Relaxed point defects in RuMg7K8F24 (Pm-3m)

Each is one defect in a periodic cell, named by the atoms that it adds and removes. Nearby atoms may have rearranged, and its site needn't be the most stable one. Unless it was free, the lattice is the bulk crystal's, which may come from another functional.

One F vacancy (F47K16Mg14Ru2, charge -1), loosely relaxed in r2SCAN+rVV10:
79
Lattice="7.9717 7.9717 0 7.9717 0 -7.9717 0 7.9717 -7.9717" pbc="T T T"
F 11.965 11.969 -13.951
K 14.03 14.031 -14.032
K 9.956 10.006 -13.912
F 8.126 7.974 -13.837
F 5.976 7.974 -11.999
Mg 7.982 7.972 -11.954
F 9.966 11.958 -11.959
Mg 11.974 11.958 -11.959
F 13.95 11.957 -11.959
Mg 15.928 11.958 -11.96
F 11.965 13.949 -11.971
F 7.964 5.973 -11.943
F 9.97 7.969 -11.865
Mg 11.95 7.971 -11.939
F 7.965 9.972 -11.94
F 11.967 9.966 -11.948
F 7.963 4.005 -9.973
K 9.956 5.985 -9.961
F 3.942 7.972 -10.001
F 7.904 7.97 -10.039
F 11.929 7.971 -9.965
K 9.957 9.959 -9.96
F 7.965 11.939 -9.973
F 11.966 11.946 -9.968
K 9.957 13.91 -10.009
K 5.928 6 -9.946
K 5.928 9.942 -9.945
K 14.03 9.885 -9.886
F 8.122 2.107 -7.976
F 5.976 3.947 -7.972
Mg 7.981 3.991 -7.974
Mg 11.949 4.007 -7.974
F 9.969 4.079 -7.977
F 3.941 5.944 -7.974
F 7.904 5.907 -7.973
F 11.929 5.981 -7.974
Ru 0.527 7.972 -7.971
Mg 3.637 7.972 -7.974
F 5.789 7.971 -7.974
Ru 7.894 7.972 -7.974
F 9.99 7.973 -7.975
Mg 11.949 7.972 -7.974
F 13.839 7.971 -7.974
F 3.941 10 -7.974
F 7.906 10.037 -7.972
F 11.93 9.963 -7.973
F 9.97 11.863 -7.971
Mg 11.95 11.937 -7.973
F 5.976 11.998 -7.976
Mg 7.982 11.952 -7.974
F 8.129 13.835 -7.977
K 6.06 1.914 -6.061
F 3.995 3.975 -5.978
F 7.964 4.005 -5.974
K 5.929 6.001 -6.003
K 9.957 5.985 -5.987
F 11.929 7.972 -5.983
K 5.929 9.943 -6.003
K 9.957 9.959 -5.986
F 7.964 11.941 -5.974
K 1.986 5.939 -5.94
F 3.941 7.972 -5.946
F 7.905 7.971 -5.909
F 9.969 7.975 -4.082
F 3.993 1.995 -3.999
F 1.993 3.986 -3.987
Mg 4.002 3.986 -3.987
F 5.979 3.986 -3.986
Mg 7.957 3.986 -3.988
F 3.995 5.976 -3.976
F 7.964 5.972 -4.007
Mg 7.982 7.972 -3.994
Mg 11.949 7.972 -4.009
F 7.963 9.972 -4.007
F 5.977 7.97 -3.949
F 8.124 7.974 -2.11
K 1.984 2.033 -2.036
F 3.993 3.997 -1.997
K 6.059 6.058 -1.916

One Mg vacancy (F48K16Mg13Ru2, charge -2), loosely relaxed in r2SCAN+rVV10:
79
Lattice="7.9717 7.9717 0 7.9717 0 -7.9717 0 7.9717 -7.9717" pbc="T T T"
K 10.115 9.846 -14.072
F 8.013 7.973 -13.869
F 11.958 12.02 -13.939
K 13.991 13.946 -13.946
F 5.991 7.975 -12.058
F 7.971 5.976 -11.958
Mg 7.972 7.972 -11.96
F 7.972 9.968 -11.958
F 9.965 11.958 -11.958
Mg 11.958 11.958 -11.959
F 13.951 11.958 -11.958
F 11.957 13.938 -12.021
F 9.953 7.97 -11.86
Mg 11.957 7.972 -11.881
F 11.957 9.979 -11.898
F 3.986 7.973 -10.177
F 7.971 3.986 -9.969
K 9.924 5.974 -9.972
F 7.93 7.972 -10.05
K 9.925 9.971 -9.972
K 13.99 9.971 -9.972
F 11.957 11.896 -9.98
F 7.972 11.958 -9.969
F 11.959 7.972 -9.936
K 5.827 6.099 -9.848
K 5.829 9.845 -9.847
K 10.115 14.07 -9.848
F 8.013 2.076 -7.975
F 5.991 3.888 -7.971
Mg 7.971 3.986 -7.973
F 9.952 4.084 -7.976
Mg 11.957 4.065 -7.974
F 3.985 5.769 -7.974
F 7.93 5.897 -7.973
F 11.955 6.009 -7.973
Ru 0.008 7.969 -7.966
F 2.01 7.975 -7.977
F 5.962 7.97 -7.972
Ru 7.963 7.975 -7.977
F 10.061 7.975 -7.975
Mg 11.957 7.972 -7.973
F 13.853 7.969 -7.971
F 11.959 9.935 -7.973
F 7.931 10.048 -7.972
F 3.986 10.176 -7.974
F 9.953 11.86 -7.971
Mg 11.958 11.879 -7.973
Mg 7.972 11.958 -7.973
F 5.99 12.057 -7.976
F 8.012 13.868 -7.975
K 2.142 6.099 -6.1
K 5.826 6.099 -6.1
K 5.828 9.846 -6.1
K 6.019 1.999 -5.974
F 3.985 3.925 -5.966
F 7.972 3.986 -5.977
K 9.924 5.974 -5.975
F 11.955 7.972 -6.01
K 9.925 9.971 -5.974
F 7.972 11.958 -5.977
F 7.931 7.971 -5.898
F 3.985 7.972 -5.77
F 9.952 7.975 -4.085
Mg 11.957 7.973 -4.066
F 3.986 2.008 -4.049
Mg 0 3.986 -3.987
F 1.992 3.986 -3.986
Mg 3.986 3.986 -3.987
F 5.979 3.986 -3.986
Mg 7.972 3.986 -3.987
F 7.972 5.976 -3.987
Mg 7.971 7.972 -3.988
F 7.971 9.968 -3.987
F 3.985 5.965 -3.926
F 5.991 7.97 -3.891
F 8.011 7.973 -2.077
F 3.986 4.048 -2.008
K 6.018 5.973 -2.001
K 2.145 1.874 -1.875

One Ru vacancy (F48K16Mg14Ru, charge -2), loosely relaxed in r2SCAN+rVV10:
79
Lattice="7.9717 7.9717 0 7.9717 0 -7.9717 0 7.9717 -7.9717" pbc="T T T"
K 9.837 9.838 -14.081
K 14.078 14.079 -14.08
F 11.958 11.957 -13.95
F 7.973 7.972 -13.816
Mg 7.971 7.972 -11.964
F 11.958 9.966 -11.958
F 9.966 11.957 -11.958
Mg 11.957 11.958 -11.958
F 13.95 11.957 -11.958
F 11.957 13.95 -11.958
F 7.97 5.965 -11.924
F 5.964 7.971 -11.925
F 9.979 7.971 -11.921
F 7.97 9.979 -11.923
F 7.973 4.023 -9.981
K 5.963 5.964 -9.982
K 9.98 5.964 -9.982
F 4.025 7.973 -9.98
F 7.969 7.973 -10.043
F 11.923 7.971 -9.981
K 5.964 9.98 -9.982
K 9.98 9.981 -9.982
F 7.97 11.922 -9.981
F 11.958 11.958 -9.966
K 14.08 9.836 -9.837
K 9.836 14.08 -9.838
F 7.973 2.131 -7.974
Mg 3.986 3.986 -7.972
F 5.964 4.023 -7.974
Mg 7.972 3.984 -7.974
F 9.979 4.024 -7.975
F 7.97 5.904 -7.974
F 4.022 5.965 -7.974
F 11.921 5.965 -7.972
F 2.13 7.973 -7.975
Mg 3.982 7.972 -7.974
F 5.903 7.97 -7.971
Ru 7.972 7.974 -7.974
F 10.041 7.974 -7.976
Mg 11.961 7.972 -7.973
F 13.814 7.972 -7.972
F 4.023 9.98 -7.975
F 7.973 10.042 -7.974
F 11.921 9.979 -7.972
F 5.965 11.922 -7.972
F 9.979 11.922 -7.972
Mg 7.972 11.963 -7.973
F 7.971 13.815 -7.973
K 6.108 1.865 -6.11
K 1.865 6.109 -6.11
F 3.985 3.986 -5.978
F 7.973 4.023 -5.966
K 5.963 5.963 -5.965
K 9.98 5.964 -5.964
F 4.02 7.974 -5.966
F 11.92 7.971 -5.966
K 5.964 9.98 -5.965
K 9.98 9.981 -5.965
F 7.971 11.923 -5.966
F 7.974 7.972 -5.906
Mg 3.986 0 -3.987
F 3.986 1.994 -3.987
Mg 0 3.986 -3.988
F 1.994 3.987 -3.986
Mg 3.986 3.986 -3.987
F 5.978 3.986 -3.986
Mg 7.972 3.986 -3.988
F 3.986 5.978 -3.986
F 7.973 5.965 -4.024
Mg 3.986 7.972 -3.988
F 5.965 7.973 -4.026
Mg 7.972 7.972 -3.985
F 9.979 7.974 -4.022
F 7.973 9.979 -4.024
F 7.971 7.972 -2.133
F 3.986 3.987 -1.994
K 1.865 1.865 -1.867
K 6.108 6.108 -1.866
Mg 3.986 3.987 0

One interstitial F atom (F49K16Mg14Ru2, charge -1), loosely relaxed in r2SCAN+rVV10:
81
Lattice="7.9717 7.9717 0 7.9717 0 -7.9717 0 7.9717 -7.9717" pbc="T T T"
K 13.904 13.955 -13.99
F 7.963 7.955 -13.868
F 11.932 11.883 -13.938
K 9.834 9.953 -13.756
F 7.949 5.969 -11.96
Mg 7.947 7.938 -11.959
F 5.953 7.953 -11.995
Mg 11.934 7.974 -11.951
F 7.948 9.961 -11.959
Mg 11.934 11.953 -11.962
Mg 15.919 11.977 -11.959
F 11.933 13.948 -11.967
F 9.942 7.954 -11.925
F 11.932 9.964 -11.897
F 9.94 11.967 -11.942
F 13.927 11.968 -11.941
K 6.061 9.956 -10.162
F 7.931 7.952 -10.051
F 7.939 3.982 -9.982
F 11.934 7.98 -9.968
F 3.961 8.055 -9.993
F 11.934 11.944 -9.973
F 7.954 11.953 -9.981
K 5.907 5.966 -9.946
K 9.962 5.985 -9.929
K 9.933 9.967 -9.935
K 13.934 9.968 -9.939
K 9.984 13.94 -9.947
F 7.927 2.075 -7.97
F 5.954 3.95 -7.971
Mg 7.975 3.991 -7.972
F 9.91 4.248 -7.971
F 3.96 5.933 -7.973
F 7.865 5.903 -7.972
F 11.934 6.012 -7.974
F 2.053 7.675 -7.974
F 5.872 7.667 -7.975
Ru 0.022 7.964 -7.972
Ru 7.905 7.968 -7.974
Mg 11.931 7.97 -7.974
F 10.002 8.054 -7.975
F 13.861 8.058 -7.976
Mg 3.963 8.274 -7.974
F 2.858 9.975 -7.973
F 5.065 9.968 -7.974
F 7.971 10.046 -7.974
F 11.932 9.975 -7.973
Mg 3.961 11.686 -7.973
F 9.938 11.926 -7.972
Mg 7.919 11.963 -7.973
Mg 11.933 11.965 -7.973
F 5.983 12.215 -7.972
F 8.024 13.877 -7.975
K 5.961 1.998 -6.008
F 3.962 3.973 -5.972
F 7.939 3.984 -5.963
K 2.013 5.97 -6.002
K 5.908 5.968 -6.002
K 9.964 5.987 -6.016
F 11.935 7.981 -5.98
F 3.963 8.056 -5.954
K 9.934 9.968 -6.012
F 7.955 11.954 -5.964
F 7.93 7.951 -5.896
K 6.06 9.957 -5.785
F 3.962 1.992 -4.049
F 1.968 3.996 -4.003
Mg 3.962 3.981 -3.984
F 5.956 3.997 -4.003
Mg 7.948 4.006 -3.986
F 3.962 5.977 -3.979
F 7.948 5.969 -3.986
Mg 7.948 7.938 -3.987
F 5.953 7.954 -3.952
F 9.942 7.955 -4.025
Mg 11.934 7.973 -3.996
F 7.949 9.961 -3.988
K 1.863 1.982 -2.19
F 7.966 7.957 -2.078
F 3.96 3.911 -2.008
K 5.932 5.983 -1.955

One interstitial K atom (F48K17Mg14Ru2, charge +1), loosely relaxed in r2SCAN+rVV10:
81
Lattice="7.9717 7.9717 0 7.9717 0 -7.9717 0 7.9717 -7.9717" pbc="T T T"
K 8.66 9.954 -13.996
K 11.153 9.995 -13.958
F 12.148 12.129 -13.967
K 13.952 13.943 -13.966
F 7.786 7.74 -13.888
F 9.979 8.156 -12.176
F 9.98 11.805 -12.139
F 8.044 5.976 -11.935
F 5.962 7.945 -11.912
Mg 7.94 7.92 -11.934
Mg 12.017 12.02 -11.922
F 13.992 12.013 -11.928
F 11.915 13.965 -11.946
F 7.82 9.979 -11.791
F 12.144 9.977 -11.817
F 8.092 7.952 -10.052
F 8.05 4.039 -9.997
K 5.999 5.986 -9.984
K 9.986 5.986 -9.986
F 3.923 7.958 -9.991
F 11.89 7.956 -9.986
K 5.998 9.969 -9.976
K 9.973 9.977 -9.963
K 13.951 9.978 -10.003
F 8.046 12.017 -9.973
F 11.914 11.995 -9.977
K 9.975 13.974 -9.97
F 7.791 2.084 -8.228
Mg 7.944 4.035 -8.052
F 5.935 7.902 -8.074
F 13.875 7.891 -8.086
F 4.192 9.982 -8.138
F 5.963 4.056 -8.029
F 8.087 5.919 -8.023
F 3.927 5.983 -8.008
F 11.897 5.989 -8.013
Mg 4.028 7.93 -8.044
Ru 8.002 7.977 -7.987
Mg 11.96 7.973 -8.001
F 12.002 9.978 -8.003
F 7.962 10.058 -8.002
F 9.984 11.93 -7.963
F 6.022 12.036 -8.04
Mg 8.009 11.977 -7.986
Mg 11.951 11.978 -7.996
F 8.078 13.892 -7.959
F 10.061 8.038 -7.93
F 9.983 3.805 -7.82
F 2.092 8.167 -7.804
K 5.759 2.018 -5.986
F 4.002 4.005 -5.995
F 7.822 4.176 -5.992
K 2.014 5.965 -5.987
K 5.999 5.994 -6.004
K 9.975 6.009 -5.994
F 4.197 7.837 -5.992
F 12.005 7.972 -5.996
K 6.187 9.969 -6.005
K 9.968 9.977 -5.993
F 7.976 11.967 -5.989
F 7.959 7.968 -5.913
F 4.002 2.005 -3.995
Mg 0.035 4.002 -3.999
F 2.011 3.976 -4.026
Mg 3.981 4.006 -3.996
F 5.968 4.035 -3.964
F 3.948 5.987 -3.979
F 8.041 6.001 -3.958
Mg 4.047 7.934 -3.957
Mg 8.008 7.987 -3.995
F 9.983 8.008 -4.044
Mg 11.95 7.974 -3.996
F 7.981 9.984 -4.003
Mg 7.949 4.054 -3.949
F 6.021 7.938 -3.937
F 8.082 8.02 -2.083
K 2.016 2.013 -2.035
F 3.949 4.02 -2.015
K 6.004 5.989 -2.016
Mg 4.051 4.046 -0.069
Ru 7.954 7.955 -0.049

One interstitial Mg atom (F48K16Mg15Ru2, charge +2), loosely relaxed in r2SCAN+rVV10:
81
Lattice="7.9717 7.9717 0 7.9717 0 -7.9717 0 7.9717 -7.9717" pbc="T T T"
K 9.413 9.943 -13.97
K 13.961 13.963 -13.95
F 7.886 7.909 -13.867
Mg 11.962 9.971 -13.943
F 11.956 11.834 -13.95
F 11.959 9.964 -12.079
F 9.983 8.026 -12.026
F 9.983 11.893 -12.021
F 13.932 11.891 -12.022
F 11.96 13.958 -11.972
Mg 8 4 -11.941
F 7.969 5.971 -11.939
Mg 7.937 7.947 -11.94
F 5.962 7.951 -11.933
F 7.913 9.964 -11.934
Mg 11.958 12.053 -11.861
F 7.97 4.002 -9.97
K 6.012 5.986 -9.956
K 9.935 5.976 -9.965
F 3.989 7.986 -9.977
F 7.984 7.98 -10.037
F 11.96 7.984 -9.961
K 6.001 9.962 -9.997
K 9.955 9.963 -9.95
F 11.956 11.941 -9.956
F 7.975 11.974 -9.97
K 9.932 13.958 -9.955
K 13.962 9.964 -9.95
Mg 3.986 7.867 -8.074
F 7.888 2.075 -8.031
Mg 3.986 3.973 -7.961
F 5.961 4.008 -7.991
Mg 7.936 4.002 -7.994
F 7.982 5.905 -7.962
F 3.987 5.965 -7.955
F 11.958 5.981 -7.957
F 10.044 7.937 -8.004
F 13.872 7.939 -8.001
Ru 7.988 7.962 -7.98
Mg 11.958 7.98 -7.962
F 8.064 10.047 -8.032
F 11.956 9.963 -7.975
Mg 8.008 11.974 -7.994
F 9.983 11.983 -7.991
F 7.957 13.877 -7.961
F 9.982 3.917 -7.914
F 2.087 8.041 -7.901
F 5.885 8.043 -7.898
F 5.962 11.884 -7.914
F 3.983 9.97 -7.837
K 5.902 1.991 -5.978
F 3.985 3.985 -5.979
F 7.913 4.005 -5.978
K 1.972 5.944 -5.979
K 6.001 5.944 -5.98
K 9.956 5.991 -5.977
F 11.958 7.967 -5.979
F 3.987 8.104 -5.972
K 6.536 9.943 -6.001
K 10.043 9.964 -5.978
F 8.032 11.98 -5.977
F 8.061 7.91 -5.894
F 5.962 8.028 -4.057
Mg 3.987 0.009 -3.996
F 3.988 1.991 -3.985
F 2.004 3.998 -3.971
Mg 3.986 3.971 -3.999
F 5.968 3.998 -3.971
Mg 7.944 4 -3.969
F 3.987 5.965 -4.005
F 7.973 5.971 -3.968
Mg 8.009 7.947 -3.968
F 9.984 7.95 -3.959
F 8.032 9.964 -3.964
Mg 3.987 7.871 -3.893
F 7.958 7.98 -2.065
K 1.972 1.99 -2.025
F 3.986 3.965 -2.005
K 6.009 5.977 -1.993
Mg 3.986 4.076 -0.098
Ru 7.955 7.962 -0.012

F in place of one K atom (F49K15Mg14Ru2, charge -2), loosely relaxed in r2SCAN+rVV10:
80
Lattice="7.9717 7.9717 0 7.9717 0 -7.9717 0 7.9717 -7.9717" pbc="T T T"
Ru 7.974 7.974 -15.938
Mg 11.932 11.932 -15.908
F 12.025 12.025 -13.961
F 7.894 7.895 -13.883
K 13.945 13.945 -13.919
F 9.996 10.016 -12.74
F 7.943 5.964 -11.968
F 5.964 7.941 -11.968
Mg 8.069 8.07 -11.998
Mg 11.874 8.066 -12.004
Mg 11.847 11.848 -12.015
Mg 8.072 11.869 -12.006
F 13.957 11.995 -11.97
Mg 15.929 11.969 -11.959
F 11.998 13.957 -11.97
Mg 11.969 15.929 -11.959
F 9.972 7.659 -11.815
F 7.65 9.97 -11.812
F 12.31 9.959 -11.805
F 9.961 12.32 -11.802
F 7.95 7.949 -10.051
K 9.965 9.966 -10.096
F 7.979 3.975 -9.964
K 5.972 5.972 -10.01
F 3.975 7.979 -9.964
F 11.962 7.969 -9.961
F 7.971 11.96 -9.962
F 11.954 11.954 -9.962
K 9.96 5.938 -9.932
K 5.936 9.96 -9.93
K 14.002 9.967 -9.918
K 9.966 14.005 -9.915
F 7.932 2.064 -8.013
F 5.975 3.986 -7.973
F 9.969 4.037 -8.022
F 7.954 5.895 -7.996
F 3.986 5.975 -7.972
F 11.961 5.975 -7.979
F 2.065 7.933 -8.011
F 5.895 7.953 -7.994
Ru 7.966 7.966 -7.993
F 10.038 7.974 -7.97
Mg 11.953 7.97 -7.986
F 13.865 7.971 -7.954
F 4.039 9.969 -8.023
F 7.974 10.037 -7.968
F 11.955 9.967 -7.964
F 5.976 11.962 -7.979
Mg 7.971 11.952 -7.986
F 9.968 11.955 -7.963
Mg 11.958 11.958 -7.987
F 7.971 13.865 -7.954
Mg 8.003 3.963 -7.932
Mg 3.963 8.003 -7.931
K 6.034 1.99 -5.967
F 3.974 3.973 -5.988
F 7.908 4.056 -5.983
K 9.965 5.935 -5.967
K 1.99 6.034 -5.967
K 5.979 5.978 -5.959
F 4.055 7.91 -5.981
F 11.939 7.983 -5.984
K 5.934 9.965 -5.967
K 9.965 9.965 -5.985
F 7.983 11.939 -5.984
F 7.989 7.99 -5.911
F 3.977 1.994 -3.989
F 1.995 3.977 -3.989
Mg 4 3.998 -3.989
F 5.971 4.022 -3.996
F 4.022 5.97 -3.996
F 7.927 5.987 -3.991
F 5.988 7.928 -3.99
Mg 7.96 7.959 -3.993
F 9.97 7.98 -3.994
F 7.98 9.969 -3.994
F 8 8 -2.077
F 3.983 3.983 -1.99
K 5.981 5.979 -2.032
K 1.992 1.992 -1.938

F in place of one Mg atom (F49K16Mg13Ru2, charge -1, atomic moments summing to 1.9 μB), loosely relaxed in r2SCAN+rVV10:
80
Lattice="7.9717 7.9717 0 7.9717 0 -7.9717 0 7.9717 -7.9717" pbc="T T T"
K 10.201 9.844 -14.103
F 7.959 7.97 -13.937
F 11.959 12.049 -13.933
K 13.967 13.894 -13.904
F 6.012 7.975 -12.078
F 7.971 5.988 -11.962
Mg 7.972 7.972 -11.958
F 7.975 9.956 -11.962
F 9.964 11.959 -11.959
Mg 11.959 11.958 -11.959
F 13.954 11.957 -11.958
F 11.96 13.935 -12.031
F 11.958 9.98 -11.888
F 9.933 7.969 -11.847
Mg 11.958 7.968 -11.82
F 3.99 7.991 -10.277
F 7.97 3.987 -9.963
K 9.941 5.934 -10.006
F 7.983 7.974 -9.985
K 9.95 10.02 -10.017
K 13.97 10.021 -10.013
F 11.958 11.867 -9.986
F 7.975 11.957 -9.964
F 11.959 7.973 -9.91
K 5.751 6.101 -9.818
K 5.768 9.866 -9.841
K 10.199 14.07 -9.818
F 7.983 2.042 -7.974
F 6.009 3.856 -7.97
Mg 7.973 3.984 -7.973
F 9.937 4.117 -7.976
Mg 11.959 4.156 -7.977
F 3.985 5.621 -7.952
F 7.966 5.927 -7.972
F 11.955 6.051 -7.969
F 1.787 7.972 -7.975
F 3.984 7.974 -7.971
F 6.185 7.97 -7.973
Ru 8.064 7.968 -7.975
F 10.07 7.978 -7.976
Mg 11.956 7.973 -7.973
F 13.843 7.968 -7.97
Ru 15.848 7.971 -7.973
F 11.962 9.894 -7.977
F 7.962 10.016 -7.975
F 3.991 10.325 -7.996
F 9.936 11.822 -7.971
Mg 11.958 11.79 -7.969
Mg 7.973 11.96 -7.973
F 6.01 12.093 -7.976
F 7.986 13.901 -7.972
K 2.206 6.076 -6.107
K 5.764 6.078 -6.107
K 5.75 9.843 -6.13
F 3.985 3.885 -5.956
F 7.974 3.988 -5.982
F 7.985 7.973 -5.963
F 11.955 7.971 -6.036
F 7.969 11.954 -5.982
K 6.002 2.043 -5.94
K 9.946 5.924 -5.931
K 9.942 10.011 -5.94
F 3.987 7.95 -5.668
F 3.988 2.013 -4.066
F 9.933 7.974 -4.096
Mg 11.959 7.976 -4.126
Mg -0.001 3.986 -3.986
F 1.988 3.985 -3.986
Mg 3.986 3.986 -3.987
F 5.984 3.986 -3.987
Mg 7.974 3.986 -3.987
F 7.975 5.988 -3.984
Mg 7.972 7.972 -3.989
F 7.971 9.956 -3.984
F 3.984 5.959 -3.908
F 6.012 7.969 -3.873
F 3.988 4.089 -2.019
K 6.001 5.929 -2.035
F 7.957 7.971 -2.01
K 2.212 1.894 -1.866

F in place of one Mg atom (F49K16Mg13Ru2, charge -3), loosely relaxed in r2SCAN+rVV10:
80
Lattice="7.9717 7.9717 0 7.9717 0 -7.9717 0 7.9717 -7.9717" pbc="T T T"
K 10.201 9.854 -14.074
F 7.985 7.98 -13.871
F 11.953 12.04 -13.914
K 13.994 13.907 -13.91
F 5.997 7.963 -12.133
Mg 7.965 3.995 -11.957
Mg 7.965 7.966 -11.969
F 7.962 9.973 -11.956
F 9.948 11.949 -11.972
F 13.94 11.957 -11.952
F 11.942 13.935 -11.995
F 7.946 5.976 -11.939
Mg 11.938 11.959 -11.928
F 9.939 7.967 -11.843
Mg 11.955 7.977 -11.79
F 11.943 9.99 -11.809
F 4.074 8.113 -10.323
F 7.925 7.99 -10.055
F 7.96 3.995 -9.973
K 9.885 5.954 -9.985
K 9.889 9.968 -9.98
K 14.001 9.96 -9.983
F 11.926 11.8 -9.978
F 7.952 11.951 -9.971
F 11.921 7.917 -9.902
K 5.743 6.221 -9.757
K 5.817 9.871 -9.828
K 10.339 14.306 -9.608
F 7.91 2.085 -7.967
F 6.005 3.734 -7.971
Mg 7.941 3.98 -7.971
F 9.918 4.053 -7.975
Mg 11.942 4.085 -7.972
F 4.173 5.45 -7.981
F 7.905 5.901 -7.972
F 11.798 5.96 -7.967
F 3.783 7.649 -7.958
F 13.728 7.638 -7.953
Mg 11.914 7.878 -7.966
Ru 7.992 7.995 -7.973
F 10.078 7.961 -7.977
Ru 15.783 7.997 -7.973
F 6.051 8.093 -7.974
F 1.726 8.304 -7.989
F 11.991 9.793 -7.969
F 7.944 10.069 -7.973
F 4.035 10.246 -7.976
Mg 11.965 11.666 -7.972
F 9.953 11.807 -7.97
Mg 7.982 11.982 -7.973
F 5.993 12.123 -7.974
F 8.034 13.889 -7.976
K 2.367 6.335 -6.339
K 5.733 6.226 -6.194
K 5.814 9.867 -6.116
K 6.029 1.989 -5.96
F 3.954 3.834 -5.967
F 7.962 3.997 -5.972
K 9.884 5.954 -5.957
F 11.904 7.919 -6.032
K 9.89 9.968 -5.964
F 7.951 11.953 -5.974
F 7.93 7.989 -5.891
F 4.072 8.115 -5.609
F 3.978 2.021 -4.13
F 9.938 7.976 -4.089
Mg 11.955 7.979 -4.144
F 1.976 3.977 -3.973
Mg 3.968 3.991 -4.016
F 5.97 3.989 -3.996
Mg 7.967 3.996 -3.989
F 7.955 5.977 -4.001
Mg 7.964 7.966 -3.976
F 7.958 9.973 -3.992
F 3.97 5.964 -3.944
F 5.998 7.959 -3.813
F 7.973 7.984 -2.074
F 3.982 4.072 -2.03
K 6.024 5.94 -2.029
K 2.225 1.897 -1.882

F in place of one Mg atom (F49K16Mg13Ru2, charge -2, atomic moments summing to 1 μB), loosely relaxed in r2SCAN+rVV10:
80
Lattice="7.9717 7.9717 0 7.9717 0 -7.9717 0 7.9717 -7.9717" pbc="T T T"
K 10.18 9.817 -14.101
F 7.989 7.971 -13.887
F 11.959 12.054 -13.93
K 13.996 13.925 -13.925
F 6.005 7.974 -12.092
F 11.96 13.928 -12.056
F 7.972 5.978 -11.957
Mg 7.973 7.972 -11.958
F 7.972 9.965 -11.957
F 9.961 11.958 -11.959
Mg 11.958 11.958 -11.96
F 13.955 11.957 -11.958
F 11.957 9.987 -11.864
F 9.94 7.969 -11.825
Mg 11.958 7.974 -11.797
F 3.99 7.949 -10.32
F 7.972 3.985 -9.966
K 9.926 5.945 -9.998
F 7.958 7.972 -10.027
K 9.923 9.993 -9.993
K 13.998 9.989 -9.992
F 11.958 11.862 -9.989
F 7.972 11.959 -9.966
F 11.961 7.97 -9.905
K 5.767 6.122 -9.82
K 5.75 9.8 -9.8
K 10.178 14.097 -9.821
F 7.983 2.054 -7.972
F 6.005 3.856 -7.97
Mg 7.973 3.985 -7.973
F 9.94 4.114 -7.976
Mg 11.958 4.151 -7.971
F 3.984 5.626 -7.994
F 7.962 5.915 -7.974
F 11.951 6.042 -7.973
F 1.805 7.972 -7.978
F 3.985 7.975 -7.974
F 6.167 7.968 -7.969
Ru 8.076 7.972 -7.974
F 10.107 7.983 -7.979
Mg 11.958 7.973 -7.973
F 13.809 7.964 -7.968
Ru 15.838 7.971 -7.973
F 11.964 9.903 -7.973
F 7.955 10.029 -7.974
F 3.991 10.321 -7.953
F 9.94 11.825 -7.97
Mg 11.958 11.795 -7.976
Mg 7.972 11.958 -7.972
F 6.005 12.095 -7.975
F 7.989 13.889 -7.972
K 2.223 6.145 -6.146
K 5.747 6.143 -6.146
K 5.766 9.819 -6.126
F 3.986 3.897 -5.961
F 7.972 3.985 -5.979
K 9.92 5.952 -5.955
F 11.954 7.975 -6.043
F 7.972 11.958 -5.979
K 6.02 2.024 -5.948
F 7.963 7.973 -5.921
K 9.927 9.998 -5.948
F 3.985 7.993 -5.628
Mg 11.959 7.969 -4.15
F 3.989 2.012 -4.074
F 9.94 7.974 -4.117
Mg 0.001 3.986 -3.986
F 1.991 3.985 -3.986
Mg 3.987 3.986 -3.987
F 5.982 3.986 -3.987
Mg 7.971 3.986 -3.987
F 7.972 5.979 -3.988
Mg 7.972 7.972 -3.989
F 7.972 9.965 -3.988
F 3.985 5.96 -3.9
F 6.005 7.97 -3.86
F 7.983 7.971 -2.059
F 3.988 4.076 -2.013
K 6.02 5.949 -2.027
K 2.229 1.825 -1.828

F in place of one Ru atom (F49K16Mg14Ru, charge -3), loosely relaxed in r2SCAN+rVV10:
80
Lattice="7.9717 7.9717 0 7.9717 0 -7.9717 0 7.9717 -7.9717" pbc="T T T"
K 9.729 9.717 -14.2
K 14.188 14.175 -14.19
F 11.958 11.957 -13.949
F 7.993 7.941 -13.599
Mg 7.971 3.987 -11.957
F 11.958 9.967 -11.961
F 9.968 11.956 -11.961
Mg 11.959 11.955 -11.96
F 13.948 11.957 -11.961
F 11.959 13.947 -11.961
F 7.97 5.954 -11.862
F 5.96 7.97 -11.88
F 9.988 7.97 -11.864
F 7.971 9.983 -11.881
Mg 7.974 7.968 -11.829
F 7.973 4.085 -9.99
K 5.936 5.937 -10.008
K 10.006 5.938 -10.008
F 4.079 7.972 -9.992
F 7.963 7.98 -9.986
F 11.863 7.97 -9.991
K 5.938 10.007 -10.008
K 10.008 10.009 -10.008
F 7.972 11.869 -9.993
F 11.959 11.956 -9.969
K 9.762 14.149 -9.766
K 14.197 9.717 -9.732
F 7.999 2.35 -8
Mg 3.992 3.981 -7.972
Mg 11.955 3.987 -7.972
F 5.961 4.065 -7.976
Mg 7.975 4.12 -7.976
F 9.989 4.086 -7.976
F 4.078 5.952 -7.975
F 7.961 5.963 -7.964
F 11.86 5.954 -7.971
F 2.315 7.948 -7.997
F 13.605 7.935 -8.001
Mg 4.091 7.969 -7.976
F 5.938 7.977 -7.964
Ru 7.963 7.986 -7.966
F 9.991 7.985 -7.966
Mg 11.834 7.969 -7.976
F 4.061 9.986 -7.977
F 7.972 10.01 -7.967
F 11.884 9.983 -7.972
F 5.957 11.881 -7.973
Mg 7.974 11.858 -7.975
F 9.992 11.873 -7.972
F 7.982 13.638 -7.995
F 7.943 0.054 -7.929
K 6.249 1.724 -6.253
K 1.777 6.193 -6.212
F 3.986 3.986 -5.977
F 7.973 4.066 -5.962
F 4.059 7.972 -5.959
F 11.881 7.971 -5.961
F 7.972 11.884 -5.958
K 5.936 5.936 -5.938
K 10.006 5.939 -5.938
F 7.973 7.983 -5.938
K 5.938 10.007 -5.938
K 10.008 10.008 -5.938
F 7.975 5.952 -4.081
F 5.957 7.972 -4.068
Mg 7.974 7.969 -4.09
F 9.992 7.973 -4.073
F 7.975 9.986 -4.058
Mg 3.991 0.001 -3.991
F 3.985 1.996 -3.985
F 1.997 3.985 -3.987
Mg 3.988 3.984 -3.989
F 5.977 3.986 -3.986
Mg 7.972 3.98 -3.994
F 3.988 5.975 -3.988
Mg 3.985 7.973 -3.987
F 7.984 7.942 -2.31
F 3.989 3.987 -1.998
K 1.775 1.76 -1.781
K 6.196 6.181 -1.791
